Relaxed surfaces of Ti3SnO8 (P2)

Miller indices refer to the conventional cell with roughly a = 4.6 Å, b = 5.7 Å, c = 5.0 Å, beta = 90.5°. A slab's termination, or an adsorbate's site, needn't be the most stable one. Unless it was free, the lattice is the bulk crystal's, which may come from another functional.

A (10-1) slab (24 O, 3 Sn and 9 Ti atoms), relaxed in r2SCAN with the first 12 atoms held:
36
Lattice="5.5885 0 0 0 6.7432 0 0 0 23.872" pbc="T T F"
O 4.425 5.022 9.523
O 1.651 4.993 9.702
Sn 4.711 0.263 9.896
Ti 0.004 3.635 9.896
O 1.651 2.276 10.091
O 4.425 2.247 10.27
O 3.104 0.178 11.268
O 0.398 0.033 11.451
Ti 2.725 2.081 11.591
Ti 1.916 5.452 11.591
O 0.398 4.128 11.732
O 3.104 3.983 11.915
O 4.787 1.545 5.835
O 4.65 5.282 6.326
O 1.703 1.327 6.413
Ti 0.25 0.094 6.572
Sn 4.818 3.339 6.573
O 1.658 5.504 6.769
O 3.178 3.332 7.734
Ti 1.999 1.831 8.086
O 0.504 3.194 8.067
Ti 2.67 5.214 8.179
O 0.359 0.536 8.333
O 3.184 0.33 8.461
O 4.361 1.901 12.941
O 1.624 1.882 13.074
Ti 0.012 0.568 13.372
Sn 4.732 3.836 13.383
O 1.608 5.925 13.453
O 4.41 5.842 13.754
O 0.561 3.678 14.804
Ti 2.832 5.792 14.768
Ti 1.771 2.337 14.855
O 3.186 3.798 14.883
O 0.351 1.092 15.039
O 2.809 0.612 15.532

A (10-1) slab (24 O, 3 Sn and 9 Ti atoms), relaxed in r2SCAN with the first 12 atoms held:
36
Lattice="5.5885 0 0 0 6.7432 0 0 0 23.872" pbc="T T F"
O 4.787 1.545 5.837
O 4.65 5.282 6.329
O 1.703 1.327 6.416
Ti 0.25 0.094 6.575
Sn 4.818 3.339 6.576
O 1.658 5.504 6.772
O 3.178 3.332 7.737
Ti 1.999 1.831 8.089
O 0.504 3.194 8.07
Ti 2.67 5.214 8.182
O 0.359 0.536 8.336
O 3.184 0.33 8.463
O 4.471 5.008 9.409
O 1.638 5.028 9.713
Sn 4.69 0.23 9.916
Ti 0.049 3.648 9.949
O 1.686 2.33 10.101
O 4.432 2.253 10.238
O 3.109 0.193 11.266
O 0.392 0.055 11.429
Ti 2.814 2.218 11.509
Ti 1.875 5.546 11.553
O 0.345 4.156 11.752
O 3.112 4.04 11.984
O 4.403 1.952 12.934
O 1.681 1.909 13.029
Ti 0.043 0.626 13.389
Sn 4.757 3.877 13.44
O 1.613 5.973 13.441
O 4.436 5.893 13.771
Ti 1.842 2.378 14.795
O 0.632 3.729 14.798
Ti 2.841 5.838 14.753
O 3.232 3.845 14.907
O 0.387 1.162 15.031
O 2.839 0.66 15.51

A (10-1) slab with H added as an adsorbate (1 H, 24 O, 3 Sn and 9 Ti atoms, net moment 1 μB), relaxed in r2SCAN with the first 12 atoms held:
37
Lattice="5.5885 0 0 0 6.7432 0 0 0 23.872" pbc="T T F"
O 4.787 1.545 5.837
O 4.65 5.282 6.329
O 1.703 1.327 6.416
Ti 0.25 0.094 6.575
Sn 4.818 3.339 6.576
O 1.658 5.504 6.772
O 3.178 3.332 7.737
Ti 1.999 1.831 8.089
O 0.504 3.194 8.07
Ti 2.67 5.214 8.182
O 0.359 0.536 8.336
O 3.184 0.33 8.463
O 4.483 4.993 9.404
O 1.648 5.037 9.725
Sn 4.688 0.219 9.895
Ti 0.077 3.64 9.952
O 1.685 2.341 10.107
O 4.456 2.243 10.241
O 3.119 0.196 11.284
O 0.379 0.079 11.451
Ti 2.85 2.175 11.494
Ti 1.949 5.483 11.583
O 0.389 4.176 11.78
O 3.159 4.076 12.031
O 4.453 1.957 12.985
O 1.687 1.953 13.105
Ti 0.13 0.632 13.235
Sn 4.759 3.922 13.412
O 1.644 6.024 13.507
O 4.5 5.95 13.775
Ti 1.869 2.481 14.83
Ti 2.919 5.952 14.757
O 0.542 3.703 14.86
O 3.191 3.922 14.923
O 0.376 1.115 15.211
O 2.912 0.805 15.512
H 5.113 1.423 15.553

A (10-1) slab with H added as an adsorbate (1 H, 24 O, 3 Sn and 9 Ti atoms, net moment 1 μB), relaxed in r2SCAN with the first 12 atoms held:
37
Lattice="5.5885 0 0 0 6.7432 0 0 0 23.872" pbc="T T F"
O 2.809 0.612 5.837
O 0.351 1.092 6.33
Ti 1.771 2.337 6.515
O 3.186 3.798 6.486
O 0.561 3.678 6.565
Ti 2.832 5.792 6.601
O 4.41 5.842 7.615
O 1.608 5.925 7.916
Ti 0.012 0.568 7.998
Sn 4.732 3.836 7.986
O 1.624 1.882 8.295
O 4.361 1.901 8.428
O 3.092 3.995 9.382
O 0.336 4.105 9.637
Ti 2.763 2.168 9.811
Ti 1.844 5.5 9.821
O 0.364 0.008 9.935
O 3.068 0.161 10.082
O 4.391 2.217 11.133
O 1.67 2.304 11.26
Sn 4.637 0.194 11.431
Ti 0.016 3.589 11.444
O 1.661 4.96 11.665
O 4.458 4.971 11.971
O 3.124 0.287 12.868
O 0.39 0.495 12.916
Ti 2.004 1.846 13.238
Ti 2.691 5.142 13.211
O 0.46 3.129 13.308
O 3.193 3.263 13.661
O 1.603 5.395 14.611
Ti 0.309 0.088 14.667
O 4.386 5.359 14.838
O 1.646 1.337 14.935
Sn 4.841 3.15 14.928
O 4.641 1.199 15.43
H 3.745 5.676 15.493

A (10-1) slab with H added as an adsorbate (1 H, 24 O, 3 Sn and 9 Ti atoms, net moment 1 μB), relaxed in r2SCAN with the first 12 atoms held:
37
Lattice="5.5885 0 0 0 6.7432 0 0 0 23.872" pbc="T T F"
O 4.787 1.545 5.837
O 4.65 5.282 6.329
O 1.703 1.327 6.416
Ti 0.25 0.094 6.575
Sn 4.818 3.339 6.576
O 1.658 5.504 6.772
O 3.178 3.332 7.737
Ti 1.999 1.831 8.089
O 0.504 3.194 8.07
Ti 2.67 5.214 8.182
O 0.359 0.536 8.336
O 3.184 0.33 8.463
O 4.469 5.002 9.393
O 1.628 5.031 9.708
Sn 4.691 0.22 9.911
Ti 0.046 3.638 9.96
O 1.68 2.332 10.11
O 4.424 2.241 10.228
O 3.104 0.195 11.268
O 0.384 0.061 11.439
Ti 2.819 2.199 11.503
Ti 1.874 5.543 11.545
O 0.338 4.151 11.747
O 3.118 4.035 11.963
O 1.691 1.936 13.036
O 4.441 1.941 12.978
Ti 0.061 0.578 13.403
Sn 4.701 3.921 13.416
O 1.58 5.913 13.414
O 4.417 5.918 13.792
Ti 1.816 2.488 14.773
Ti 2.746 5.935 14.803
O 0.504 3.684 14.856
O 3.157 3.909 14.865
O 0.572 1.003 15.089
O 3.106 0.963 15.647
H 4.037 1.223 15.743

A (10-1) slab with H added as an adsorbate (1 H, 24 O, 3 Sn and 9 Ti atoms, net moment 1 μB), relaxed in r2SCAN with the first 12 atoms held:
37
Lattice="5.5885 0 0 0 6.7432 0 0 0 23.872" pbc="T T F"
O 2.809 0.612 5.837
O 0.351 1.092 6.33
Ti 1.771 2.337 6.515
O 3.186 3.798 6.486
O 0.561 3.678 6.565
Ti 2.832 5.792 6.601
O 4.41 5.842 7.615
O 1.608 5.925 7.916
Ti 0.012 0.568 7.998
Sn 4.732 3.836 7.986
O 1.624 1.882 8.295
O 4.361 1.901 8.428
O 3.093 3.995 9.392
O 0.354 4.105 9.63
Ti 2.748 2.17 9.811
Ti 1.84 5.48 9.838
O 0.362 0 9.931
O 3.056 0.17 10.076
O 4.397 2.226 11.104
O 1.666 2.288 11.28
Sn 4.614 0.205 11.401
Ti 0.014 3.602 11.438
O 1.693 4.959 11.691
O 4.441 4.974 11.899
O 3.119 0.317 12.896
O 0.36 0.462 12.901
Ti 1.941 1.836 13.253
O 0.414 3.101 13.289
Ti 2.753 5.164 13.263
O 3.146 3.249 13.685
O 1.544 5.371 14.599
O 4.387 5.378 14.641
Ti 0.229 6.677 14.603
Sn 4.838 3.35 14.898
O 1.531 1.3 14.954
H 3.577 1.049 15.468
O 4.525 1.273 15.456

A (10-1) slab with H added as an adsorbate (1 H, 24 O, 3 Sn and 9 Ti atoms, net moment 1 μB), relaxed in r2SCAN with the first 12 atoms held:
37
Lattice="5.5885 0 0 0 6.7432 0 0 0 23.872" pbc="T T F"
O 2.809 0.612 5.837
O 0.351 1.092 6.33
Ti 1.771 2.337 6.515
O 3.186 3.798 6.486
O 0.561 3.678 6.565
Ti 2.832 5.792 6.601
O 4.41 5.842 7.615
O 1.608 5.925 7.916
Ti 0.012 0.568 7.998
Sn 4.732 3.836 7.986
O 1.624 1.882 8.295
O 4.361 1.901 8.428
O 3.089 3.987 9.387
O 0.346 4.102 9.63
Ti 2.774 2.165 9.783
O 0.357 0.007 9.934
Ti 1.822 5.474 9.861
O 3.052 0.17 10.074
O 4.384 2.229 11.103
O 1.663 2.276 11.271
Sn 4.604 0.211 11.408
Ti 5.572 3.64 11.458
O 1.651 4.955 11.691
O 4.416 4.983 11.879
O 3.066 0.324 12.886
O 0.309 0.5 12.934
Ti 1.936 1.856 13.115
O 0.403 3.09 13.296
Ti 2.68 5.177 13.344
O 3.098 3.227 13.655
O 4.339 5.316 14.603
O 1.503 5.422 14.63
Ti 0.02 6.708 14.636
Sn 4.787 3.244 14.91
O 1.579 1.304 15.023
H 2.437 1.011 15.377
O 4.529 1.255 15.366

A (10-1) slab (24 O, 3 Sn and 9 Ti atoms), relaxed in r2SCAN with the first 12 atoms held:
36
Lattice="5.5885 0 0 0 6.7432 0 0 0 23.872" pbc="T T F"
O 2.809 0.612 5.837
O 0.351 1.092 6.33
Ti 1.771 2.337 6.515
O 3.186 3.798 6.486
O 0.561 3.678 6.565
Ti 2.832 5.792 6.601
O 4.41 5.842 7.615
O 1.608 5.925 7.916
Ti 0.012 0.568 7.998
Sn 4.732 3.836 7.986
O 1.624 1.882 8.295
O 4.361 1.901 8.428
O 3.093 3.994 9.403
O 0.343 4.11 9.626
Ti 2.754 2.156 9.825
Ti 1.858 5.491 9.818
O 0.369 0.004 9.937
O 3.079 0.153 10.09
O 4.406 2.21 11.124
O 1.662 2.274 11.258
Sn 4.646 0.183 11.435
Ti 0.024 3.593 11.415
O 1.642 4.985 11.668
O 4.46 4.96 11.962
O 3.149 0.279 12.908
O 0.314 0.51 13.002
Ti 2.648 5.172 13.23
Ti 1.965 1.781 13.298
O 0.504 3.148 13.28
O 3.134 3.282 13.645
O 1.583 5.455 14.598
Sn 4.804 3.314 14.749
Ti 0.172 0.061 14.755
O 1.654 1.267 14.953
O 4.56 5.253 14.992
O 4.744 1.52 15.499
